Relaxed surfaces of ZrMg3B6O14 (Cm)

Miller indices refer to the conventional cell with roughly a = 9.3 Å, b = 9.3 Å, c = 4.5 Å, beta = 90.2°. A slab's termination, or an adsorbate's site, needn't be the most stable one. Unless it was free, the lattice is the bulk crystal's, which may come from another functional.

A (221) slab (24 B, 12 Mg, 56 O and 4 Zr atoms), relaxed in r2SCAN with the first 40 atoms held:
96
Lattice="6.6514 0 0 -0.0159 11.0751 0 0 0 25.9691" pbc="T T F"
B 2.366 6.221 10.994
Mg 2.212 3.226 11.181
Mg 1.145 8.527 11.202
O 3.912 1.346 11.34
O 0.085 10.37 11.264
O 4.423 10.095 11.507
B 3.316 0.011 11.643
O 0.917 1.567 11.615
O 4.314 3.993 11.746
B 6.62 5.54 11.654
O 1.053 6.504 11.684
O 0.46 4.169 12.028
Zr 5.609 2.382 12.149
O 3.319 6.175 12.141
Mg 4.32 8.035 12.157
B 5.696 10.33 12.347
B 4.254 5.158 12.541
O 5.583 5.892 12.669
O 2.393 8.639 12.832
O 5.968 9.066 13.019
O 2.756 11.069 12.987
O 5.682 0.431 13.138
O 2.297 3.316 13.304
B 1.001 3.963 13.458
B 2.381 9.771 13.66
Mg 2.227 6.775 13.847
Mg 1.176 1.002 13.868
O 0.116 2.844 13.93
O 3.927 4.895 14.006
O 4.454 2.569 14.173
B 3.331 3.56 14.309
O 0.932 5.116 14.28
B 6.635 9.089 14.32
O 4.329 7.543 14.412
O 1.068 10.053 14.35
O 0.475 7.718 14.694
Mg 4.351 0.509 14.823
Zr 5.624 5.931 14.815
O 3.334 9.724 14.807
B 5.727 2.804 15.013
O 2.613 1.509 7.406
O 3.047 3.981 7.71
B 2.871 2.654 8.001
O 2.297 7.268 7.992
B 1.06 7.767 8.348
Mg 1.456 4.995 8.414
Mg 2.496 10.957 8.512
O 0.155 6.748 8.564
O 0.742 9.098 8.598
O 0.66 3.172 8.738
O 3.866 8.956 8.718
O 4.42 6.576 8.927
B 3.365 7.584 8.952
O 4.437 0.42 9.133
B 0.099 2.127 9.26
O 0.566 0.769 9.367
Mg 4.184 4.573 9.385
Zr 5.496 9.791 9.424
O 3.246 2.526 9.491
B 5.704 6.744 9.598
B 4.245 1.591 9.881
O 5.548 2.355 10.011
O 2.375 5.07 10.203
O 2.701 7.541 10.336
O 5.947 5.502 10.356
O 5.742 7.957 10.451
O 2.274 10.819 10.64
B 0.992 0.406 10.774
B 4.283 8.73 15.194
O 5.595 9.466 15.348
O 2.505 1.101 15.561
O 5.943 1.538 15.716
O 2.767 3.538 15.667
O 5.774 3.981 15.8
O 2.282 6.839 15.971
B 1.019 7.541 16.13
Mg 1.094 4.445 16.324
B 2.451 2.252 16.405
Mg 2.035 10.41 16.382
B 3.54 7.009 16.506
O 4.014 8.34 16.647
O 4.293 5.926 16.662
O 0.153 6.448 16.668
O 1.045 8.737 16.849
O 1.133 2.484 17.015
B 0.05 1.497 17.072
O 0.429 0.103 17.327
O 3.496 2.262 17.504
Zr 5.83 9.477 17.457
O 4.3 11.035 17.545
Mg 4.866 3.97 17.59
B 4.474 1.315 17.729
B 6.148 6.455 18.032
O 5.678 1.944 18.052
O 6.04 5.233 18.528
O 5.883 7.723 18.491

A (010) slab (18 B, 9 Mg, 42 O and 3 Zr atoms), relaxed in r2SCAN:
72
Lattice="4.439 0 0 -0.045 9.4389 0 0 0 29.5622" pbc="T T F"
O 3.411 8.425 7.536
B 4.059 7.439 8.063
O 3.573 6.074 8.213
Mg 2.266 0.175 8.665
O 1.176 4.852 8.773
O 0.945 1.779 8.89
B 4.317 5.077 8.859
O 0.808 7.57 8.885
O 3.574 4.522 9.938
B 0.25 1.314 10.027
Mg 2.073 2.982 10.001
O 3.271 1.318 10.055
Zr 2.137 6.204 10.092
O 3.207 8 10.157
B 0.181 8.139 10.2
O 0.762 9.393 10.358
O 0.853 2.031 11.312
O 0.812 7.288 11.257
O 1.181 4.729 11.405
B 4.225 4.63 11.465
Mg 2.37 0.172 11.594
O 3.501 5.885 11.945
O 3.625 3.531 12.146
B 0.035 2.351 12.423
B 4.383 7.037 12.435
O 3.615 8.244 12.698
O 3.602 1.202 12.892
Mg 2.259 4.712 13.287
B 4.238 9.357 13.415
O 1.214 9.435 13.452
O 0.891 2.676 13.609
O 0.74 6.661 13.579
Zr 2.212 1.435 14.781
O 3.245 3.266 14.781
B 0.214 3.358 14.781
O 0.771 4.679 14.781
B 0.108 6.005 14.781
O 3.144 5.981 14.781
Mg 2.086 7.748 14.781
O 3.616 9.256 14.781
O 0.891 2.676 15.953
O 0.74 6.661 15.984
O 1.214 9.435 16.11
B 4.238 9.357 16.147
Mg 2.259 4.712 16.275
O 3.602 1.202 16.671
O 3.615 8.244 16.864
B 0.035 2.351 17.139
B 4.383 7.037 17.127
O 3.625 3.531 17.416
O 3.501 5.885 17.617
Mg 2.37 0.172 17.968
B 4.225 4.63 18.097
O 1.181 4.729 18.158
O 0.853 2.031 18.25
O 0.812 7.288 18.305
O 0.762 9.393 19.204
O 3.207 8 19.406
B 0.181 8.139 19.362
B 0.25 1.314 19.535
O 3.271 1.318 19.507
Zr 2.137 6.204 19.47
Mg 2.073 2.982 19.561
O 3.574 4.522 19.624
O 0.945 1.779 20.672
B 4.317 5.077 20.703
O 0.808 7.57 20.677
O 1.176 4.852 20.789
Mg 2.266 0.175 20.897
O 3.573 6.074 21.349
B 4.059 7.439 21.499
O 3.411 8.425 22.026

A (201) slab (24 B, 12 Mg, 56 O and 4 Zr atoms), relaxed in r2SCAN with the first 34 atoms held:
96
Lattice="7.9841 0 0 2.4812 7.5887 0 0 0 27.6107" pbc="T T F"
B 4.361 3.162 11.749
O 4.32 1.653 11.759
O 2.914 3.593 11.759
Mg 2.252 1.633 12.001
O 0.531 0.385 12.076
B 7.307 1.197 12.448
B 3.408 6.573 12.448
O 6.72 4.873 12.663
O 7.87 2.503 12.763
O 4.825 6.703 12.763
O 4.791 3.474 13.142
Zr 8.378 6.075 13.153
O 6.494 0.574 13.428
O 2.563 5.995 13.428
B 5.887 4.269 13.628
O 2.696 1.955 13.982
Mg 4.791 1.639 14.19
B 7.98 2.903 14.164
Mg 3.047 4.044 14.19
B 5.24 6.683 14.164
O 8.873 4.105 14.309
O 6.659 7.158 14.309
O 6.623 3.351 14.597
O 5.243 5.253 14.597
B 1.905 1.382 14.99
O 8.442 1.812 15
O 4.346 7.461 15
Mg 10.262 7.441 15.242
O 8.541 6.194 15.317
B 8.937 4.793 15.689
B 7.333 7.005 15.689
O 4.264 3.092 15.904
O 5.415 0.722 16.004
O 2.369 4.922 16.004
O 7.767 5.632 7.415
O 8.972 3.195 7.945
O 5.826 7.536 7.944
B 7.704 2.597 8.023
Mg 9.624 5.227 8.036
B 4.863 6.516 8.023
Mg 7.959 7.523 8.036
O 7.434 1.265 8.119
O 6.648 3.465 8.102
O 5.36 5.242 8.101
O 3.513 6.674 8.119
B 6.835 4.956 8.234
O 2.998 2.174 8.737
Mg 4.66 3.38 8.944
B 3.341 0.843 9.147
B 1.839 2.913 9.148
O 9.145 6.631 9.409
O 4.8 1.027 9.503
O 2.467 4.242 9.503
O 7.18 5.207 9.745
Zr 0.387 0.28 9.826
O 2.523 0.215 10.155
O 0.988 2.331 10.156
B 8.274 6 10.35
O 5.187 3.761 10.762
B 5.215 0.896 10.92
B 2.472 4.678 10.92
O 6.63 1.33 11.053
Mg 7.315 3.49 11.12
O 3.323 5.889 11.051
Mg 5.59 5.87 11.121
O 9.022 5.068 11.27
O 7.623 7.001 11.271
O 2.312 1.753 16.384
Zr 5.839 4.319 16.53
O 8.088 4.224 16.643
O 6.555 6.392 16.671
B 3.425 2.504 16.9
O 0.307 0.23 17.144
Mg 8.417 2.27 17.112
O 4.262 5.373 17.339
B 5.535 1.132 17.429
B 2.867 4.977 17.415
O 6.349 2.373 17.497
Mg 4.857 7.27 17.664
O 4.141 1.546 17.862
O 2.888 3.516 17.892
O 6.113 0.104 18.25
O 1.987 5.791 18.252
B 10.068 7.29 18.275
Mg 7.778 5.908 18.407
O 6.449 4.313 18.802
B 6.627 2.806 19.022
O 8.049 2.548 19.191
O 5.871 6.475 19.305
O 0.372 0.177 19.474
B 5.459 5.216 19.481
B 0.808 1.448 19.694
Zr 3.779 2.746 19.655
O 5.695 2.279 19.903
O 4.383 4.623 20.061
O 2.068 1.763 20.152

A (021) slab (24 B, 12 Mg, 56 O and 4 Zr atoms), relaxed in r2SCAN with the first 34 atoms held:
96
Lattice="7.9841 0 0 -2.4296 7.6317 0 0 0 27.5469" pbc="T T F"
B 4.851 2.347 11.666
O 0.24 4.051 11.832
O 1.809 6.283 11.88
O 6.06 1.603 12.159
Mg 2.335 4.06 12.209
O 5.987 4.84 12.49
O 2.762 0.496 12.578
O 4.039 2.851 12.713
B -0.55 4.604 12.85
B 0.976 6.785 12.903
O -0.119 5.953 13.321
Mg -1.864 7.143 13.39
O 3.962 7.277 13.401
B 6.456 1.18 13.545
O -0.112 1.516 13.601
O 2.959 5.117 13.946
O 1.723 3.069 14.031
O -0.591 3.816 14.138
O 1.712 7.123 14.193
Zr 3.441 1.516 14.34
Mg 5.325 4.011 14.283
B 3.069 6.519 14.345
B 0.303 2.695 14.358
O 5.611 1.707 14.554
B 2.396 4.161 14.889
O 1.783 0.465 15.103
O 5.769 5.864 15.055
O 3.605 3.417 15.382
Mg -0.12 5.874 15.432
O 3.531 6.653 15.713
O 0.306 2.309 15.801
O 1.584 4.665 15.936
B 0.95 0.966 16.126
B 4.979 6.417 16.073
O -0.192 1.557 7.541
O 4.302 7.002 7.658
O 4.526 0.381 7.78
O 6.471 3.456 7.932
O -0.091 5.844 8.025
Zr 5.997 5.455 8.053
B -0.379 2.738 8.197
B 2.978 7.102 8.151
Mg 2.638 0.198 8.318
B 7.391 0.521 8.429
O 2.694 2.139 8.644
O 4.255 4.457 8.641
Mg 4.737 2.367 8.822
O -1.832 7.478 8.957
O 0.437 3.105 9.266
O 2.712 6.271 9.282
O 6.537 0.975 9.524
B 1.943 2.755 9.602
B 3.415 4.939 9.622
Mg 0.568 5.211 10.025
O 2.348 4.107 10.086
O -1.571 5.468 10.194
B -1.488 7.028 10.333
O -0.05 7.326 10.383
O 5.395 3.31 10.725
O 4.186 1.25 10.824
O 1.859 1.993 10.925
O 4.158 5.332 10.94
B 5.501 4.699 11.132
Zr 3.458 7.328 11.133
B 2.779 0.89 11.155
Mg -0.157 2.16 11.156
O -2.318 7.524 11.36
O 7.819 0.142 16.532
Mg 6.213 1.449 16.478
O 3.991 1.461 16.59
B 4.022 3.017 16.728
O 5.454 3.363 16.743
O 0.614 6.935 17.214
O -0.697 4.844 17.347
O 1.718 1.317 17.373
O 4.954 5.637 17.383
Mg 2.718 5.891 17.426
B 3.062 0.723 17.537
B 5.86 4.498 17.613
Zr 0.968 3.348 17.655
O 3.185 3.55 17.721
B -0.071 6.069 18.256
O 7.263 2.143 18.398
O 3.307 7.549 18.5
Mg 5.384 7.402 18.579
O 1.224 5.303 18.753
O 3.597 1.014 18.886
O 5.726 3.937 19.003
B 4.929 0.786 19.127
B 6.265 2.683 19.143
O -0.944 6.613 19.089
Mg 3.722 3.144 19.653
O 1.444 3.191 19.669
B 1.849 4.512 19.81
O 5.451 1.842 19.941
O 2.984 4.838 20.374
